Relaxed point defects in LuPdGa (Pnma)

Each is one defect in a periodic cell, named by the atoms that it adds and removes. Nearby atoms may have rearranged, and its site needn't be the most stable one. Unless it was free, the lattice is the bulk crystal's, which may come from another functional.

One Ga vacancy (Ga15Lu16Pd16), relaxed in r2SCAN:
47
Lattice="-6.7326 0 7.5419 6.7326 -8.7989 0 13.4651 -17.5977 15.0838" pbc="T T T"
Pd 1.496 -5.485 3.045
Ga -1.248 -1.112 3.195
Ga 7.96 -12.097 4.399
Pd 5.283 -7.699 4.463
Lu 3.276 -5.512 5.296
Lu -3.456 -1.087 5.296
Lu 6.659 -9.831 5.976
Lu -0.098 -5.505 6.036
Pd 1.851 -7.699 6.812
Pd 8.628 -12.149 6.879
Ga 4.569 -7.699 6.964
Ga -2.113 -3.28 6.964
Ga 8.877 -14.346 8.16
Ga 2.144 -9.851 8.16
Pd 4.855 -9.888 8.254
Pd -1.914 -5.494 8.258
Lu 6.819 -12.129 9.092
Lu 0.06 -7.699 9.122
Lu 10.148 -16.498 9.842
Lu 3.45 -12.072 9.797
Pd 8.184 -14.344 10.661
Pd 1.451 -9.853 10.661
Ga 5.523 -9.881 10.731
Ga -1.248 -5.487 10.737
Ga 14.693 -20.898 11.941
Pd 11.934 -16.498 12.045
Pd 5.23 -12.079 12.023
Lu 10.02 -14.28 12.85
Lu 3.287 -9.916 12.85
Lu 6.659 -14.366 13.518
Lu 13.367 -18.692 13.578
Pd 8.597 -16.498 14.332
Pd 15.361 -20.847 14.421
Ga 11.289 -16.498 14.52
Ga 4.62 -12.118 14.506
Ga 15.585 -23.084 15.645
Ga 8.853 -18.71 15.645
Pd 11.551 -18.703 15.8
Pd 4.855 -14.309 15.796
Lu 13.552 -20.867 16.634
Lu 6.804 -16.498 16.574
Lu 10.182 -20.923 17.339
Lu 16.918 -25.297 17.36
Pd 8.228 -18.712 18.128
Ga 5.523 -14.316 18.273
Ga 7.905 -16.498 19.415
Pd 11.963 -20.917 19.565
